Relaxed surfaces of BiAlO3 (Pcca)

Miller indices refer to the conventional cell with roughly a = 5.3 Å, b = 5.0 Å, c = 9.8 Å. A slab's termination, or an adsorbate's site, needn't be the most stable one. Unless it was free, the lattice is the bulk crystal's, which may come from another functional.

A (101) slab (12 Al, 12 Bi and 36 O atoms), relaxed in r2SCAN+rVV10:
60
Lattice="5.049 0 0 0 11.156 0 0 0 27.9829" pbc="T T F"
O 0.648 2.41 7.024
Bi 2.24 1.262 7.455
O 4.3 7.393 7.508
Bi 2.854 8.775 7.706
Al 4.994 3.308 8.325
O 0.38 4.988 8.427
O 3.279 2.896 8.486
O 1.065 11.03 8.492
Al 0.138 6.676 8.813
O 1.709 7.55 8.959
O 3.807 9.429 9.497
O 0.818 2.876 9.872
Bi 2.329 4.453 9.9
Al 0.122 10.547 9.907
O 4.558 6.668 10.472
O 4.45 0.714 10.794
O 1.31 9.859 11.016
Bi 2.611 8.174 11.072
Al 4.893 2.339 11.259
O 3.411 3.293 11.397
O 1.245 4.991 11.844
Al 0.011 6.22 12.114
Bi 2.532 0.248 12.262
O 3.709 9.578 12.451
O 0.591 2.289 12.852
O 0.683 7.682 12.86
O 3.682 5.771 13.117
Bi 2.448 3.964 13.346
Al 0.051 9.222 13.501
O 1.343 10.38 13.834
O 3.706 0.776 14.149
Al 4.998 1.934 14.482
Bi 2.601 7.192 14.637
O 1.367 5.385 14.866
O 4.366 3.474 15.123
O 4.458 8.867 15.131
O 1.341 1.578 15.532
Bi 2.517 10.908 15.721
Al 5.038 4.936 15.869
O 3.804 6.165 16.139
O 1.638 7.863 16.585
Al 0.156 8.817 16.724
Bi 2.438 2.982 16.911
O 3.739 1.297 16.967
O 0.599 10.442 17.189
O 0.491 4.488 17.511
Al 4.927 0.609 18.076
Bi 2.721 6.703 18.083
O 4.231 8.28 18.111
O 1.242 1.728 18.486
O 3.34 3.607 19.024
Al 4.911 4.48 19.17
O 3.984 0.126 19.491
O 1.77 8.26 19.497
O 4.669 6.168 19.556
Al 0.055 7.848 19.658
Bi 2.195 2.381 20.277
O 0.749 3.763 20.475
Bi 2.809 9.894 20.528
O 4.401 8.746 20.959

A (100) slab (16 Al, 16 Bi and 48 O atoms), relaxed in r2SCAN+rVV10:
80
Lattice="9.8099 0 0 0 10.0981 0 0 0 25.085" pbc="T T F"
Bi 0.713 2.548 7.461
Bi 5.618 2.501 7.461
O 9.273 0.949 7.589
O 4.368 4.1 7.589
O 9.139 5.885 7.722
O 4.234 9.262 7.722
O 2.305 1.411 7.981
O 7.21 3.638 7.981
Bi 0.881 6.984 8.4
Bi 5.786 8.163 8.4
Al 3.427 0.344 8.738
Al 8.332 4.705 8.738
Al 9.105 0.15 9.103
Al 4.2 4.899 9.103
O 4.52 6.634 9.109
O 9.425 8.513 9.109
O 4.749 1.501 9.223
O 9.654 3.548 9.223
O 7.556 0.45 9.839
O 2.651 4.6 9.839
O 7.631 5.498 10.155
O 2.726 9.649 10.155
O 0.324 0.926 10.389
O 5.229 4.123 10.389
O 0.61 6.304 10.402
O 5.515 8.843 10.402
Al 6.483 0.041 11.14
Bi 3.935 2.495 11.069
Bi 8.84 2.555 11.069
Al 1.578 5.008 11.14
Bi 8.718 7.523 11.183
Bi 3.813 7.625 11.183
Al 6.375 5.102 11.323
Al 1.47 10.046 11.323
O 5.627 1.401 11.925
O 0.722 3.648 11.925
O 5.543 6.515 11.995
O 0.638 8.633 11.995
O 2.549 5.754 12.436
O 7.454 9.393 12.436
O 2.356 0.705 12.649
O 7.261 4.344 12.649
O 9.172 1.466 13.09
O 4.267 3.584 13.09
O 9.088 6.45 13.16
O 4.183 8.697 13.16
Al 8.34 0.053 13.762
Al 3.435 4.996 13.762
Bi 5.997 2.474 13.902
Bi 1.092 2.575 13.902
Al 8.232 5.09 13.945
Al 3.327 10.057 13.945
Bi 0.97 7.544 14.016
Bi 5.875 7.604 14.016
O 4.295 1.255 14.683
O 9.2 3.794 14.683
O 4.581 5.975 14.696
O 9.486 9.172 14.696
O 7.084 0.449 14.93
O 2.179 4.6 14.93
O 7.159 5.499 15.246
O 2.254 9.649 15.246
O 0.156 6.55 15.862
O 5.061 8.597 15.862
O 0.385 1.585 15.976
O 5.29 3.464 15.976
Al 5.61 5.199 15.982
Al 0.705 9.948 15.982
Al 1.477 5.393 16.347
Al 6.382 9.754 16.347
Bi 4.024 1.935 16.685
Bi 8.929 3.114 16.685
O 2.6 6.46 17.104
O 7.505 8.687 17.104
O 5.576 0.836 17.363
O 0.671 4.213 17.363
O 5.442 5.998 17.496
O 0.537 9.149 17.496
Bi 4.192 7.597 17.624
Bi 9.097 7.55 17.624

A (010) slab (12 Al, 12 Bi and 36 O atoms), relaxed in r2SCAN+rVV10:
60
Lattice="5.3125 0 0 0 9.8099 0 0 0 29.6071" pbc="T T F"
Bi 1.375 1.14 7.592
Bi 1.281 6.045 7.592
O 3.283 0.94 8.289
O 1.916 4.257 8.297
O 4.686 5.845 8.289
O 0.74 9.162 8.297
O 0.405 2.165 9.258
O 2.251 7.07 9.258
Al 4.089 1.489 9.725
Al 3.879 6.394 9.725
Al 1.51 3.498 9.803
Al 1.147 8.403 9.803
O 2.938 2.64 10.445
O 5.031 7.545 10.445
O 0.575 4.337 11.041
O 2.081 9.242 11.041
O 4.728 0.494 11.059
O 3.241 5.399 11.059
Bi 1.327 1.1 12.294
Bi 4.018 3.819 12.263
Bi 1.33 6.005 12.294
Bi 3.95 8.724 12.263
O 2.07 4.373 13.441
O 0.586 9.278 13.441
O 3.23 0.637 13.461
O 4.738 5.542 13.461
O 0.212 2.309 14.217
O 2.444 7.214 14.217
Al 4.077 1.441 14.788
Al 1.421 3.464 14.819
Al 3.892 6.346 14.788
Al 1.235 8.369 14.819
O 2.868 2.596 15.39
O 5.101 7.501 15.39
O 0.574 4.268 16.146
O 2.082 9.173 16.146
O 4.726 0.532 16.166
O 3.242 5.436 16.166
Bi 1.362 1.086 17.344
Bi 3.983 3.805 17.313
Bi 1.294 5.991 17.344
Bi 3.986 8.71 17.313
O 2.072 4.411 18.548
O 0.584 9.316 18.548
O 3.232 0.568 18.566
O 4.737 5.473 18.566
O 0.282 2.265 19.162
O 2.375 7.17 19.162
Al 4.166 1.407 19.804
Al 3.803 6.312 19.804
Al 1.433 3.416 19.882
Al 1.223 8.321 19.882
O 3.061 2.74 20.349
O 4.908 7.645 20.349
O 4.572 0.648 21.31
O 0.626 3.965 21.318
O 3.397 5.553 21.31
O 2.03 8.87 21.318
Bi 4.032 3.765 22.016
Bi 3.937 8.67 22.016

A (001) slab (8 Al, 8 Bi and 24 O atoms), relaxed in r2SCAN+rVV10:
40
Lattice="5.049 0 0 0 5.3125 0 0 0 34.0798" pbc="T T F"
O 4.267 2.932 7.388
Bi 2.784 4.059 8.33
Al 4.893 2.058 8.742
O 1.578 2.119 9
O 4.024 0.582 9.224
O 4.112 3.214 9.96
O 1.656 4.686 10.485
Bi 2.615 1.27 10.749
Al 0.145 4.035 11.129
O 0.559 2.632 12.149
O 4.423 5.295 12.113
Al 0.045 1.269 13.162
Bi 2.594 3.867 13.482
O 1.438 0.492 13.94
O 3.812 2 14.134
O 1.407 3.132 15.138
O 3.787 4.644 15.107
Bi 2.576 1.206 15.677
Al 0.014 3.802 16.007
O 4.463 2.434 16.978
O 0.586 5.09 17.102
Al 5.035 1.146 18.073
Bi 2.473 3.862 18.403
O 3.642 0.476 18.942
O 1.262 1.988 18.973
O 1.237 4.656 19.946
O 3.611 3.149 20.14
Bi 2.455 1.211 20.598
Al 5.004 3.925 20.918
O 4.49 5.289 21.931
O 0.626 2.639 21.967
Al 4.904 1.378 22.951
Bi 2.434 3.926 23.33
O 3.393 2.03 23.595
O 0.937 0.558 24.119
O 1.025 3.238 24.855
O 3.471 4.775 25.08
Al 0.156 4.714 25.337
Bi 2.265 1.402 25.75
O 0.782 0.276 26.691
